Ca2La2O2S3 (C2/m)

This crystal was modelled from Sr2Bi2O2S3 (C2/m; itself a constructed crystal) by replacing Bi by La, then replacing Sr by Ca.

Structure relaxed by r2SCAN in our DFT code. Also run on that structure: the hybrid HSE06 (our DFT code). Relaxed separately: PBEsol (our DFT code) and the machine-learned potential MACE-MPA-0.

Computing times, on virtual CPUs of a shared AMD EPYC server
Method | k-points | One run
r2SCAN (our DFT code) | 6×6×6 | 81 s on 1 CPU
PBEsol (our DFT code) | 6×6×6 | 62 s on 1 CPU
MGGAC (VASP) | 6×6×6 | not given
HISS (our DFT code) | 3×3×3 | 61 s on 1 CPU
HSE06 (our DFT code) | 3×3×3 | 54 s on 1 CPU
MACE-MPA-0 | n/a | under 1 s on 1 CPU
One run is the wall time to compute the 9-atom cell from scratch, at fixed geometry with those k-points, plus any analysis of its bands, orbitals and charges, which differs between methods.

The formation energy's elemental references include the S8 molecule.

The crystal is monoclinic (C2/m). Its primitive cell in extended XYZ format, in Å:
9
Lattice="0 -4.026 0 -6.7487 2.013 0.7677 -0.2445 2.013 -7.7332" pbc="T T T"
O -0.649 -2.013 -2.749
O -6.344 2.013 -4.217
S 0 0 0
S -3.015 0 -5.682
S -3.978 0 -1.283
Ca -0.987 -2.013 -4.976
Ca -6.006 2.013 -1.989
La -1.949 -2.013 -0.988
La -5.045 2.013 -5.978

Ca has 3 O at 2.25 to 2.45 and 3 S at 2.86 to 2.94 Å; La has 1 O at 2.19 and 5 S at 2.87 to 3.15 Å.

At 0 K, r2SCAN finds no imaginary vibration at the zone centre.

Band gap (eV): r2SCAN gives 2.56, HSE06 gives 3.11, PBEsol gives 2.09
Formation energy (eV/atom): r2SCAN gives −2.859, PBEsol gives −2.604, MACE-MPA-0 gives −2.613
Volume per atom (Å³): r2SCAN gives 23.43, PBEsol gives 22.71, MACE-MPA-0 gives 23.43
Mean static permittivity: r2SCAN gives 12.7, PBEsol gives 13.3
Bulk modulus (GPa): PBEsol gives 67, MACE-MPA-0 gives 57
Harmonic-mean electron mass (m_e): r2SCAN gives 0.977

In r2SCAN the gap is indirect; the valence edge is mainly S p; the conduction edge is mainly La d.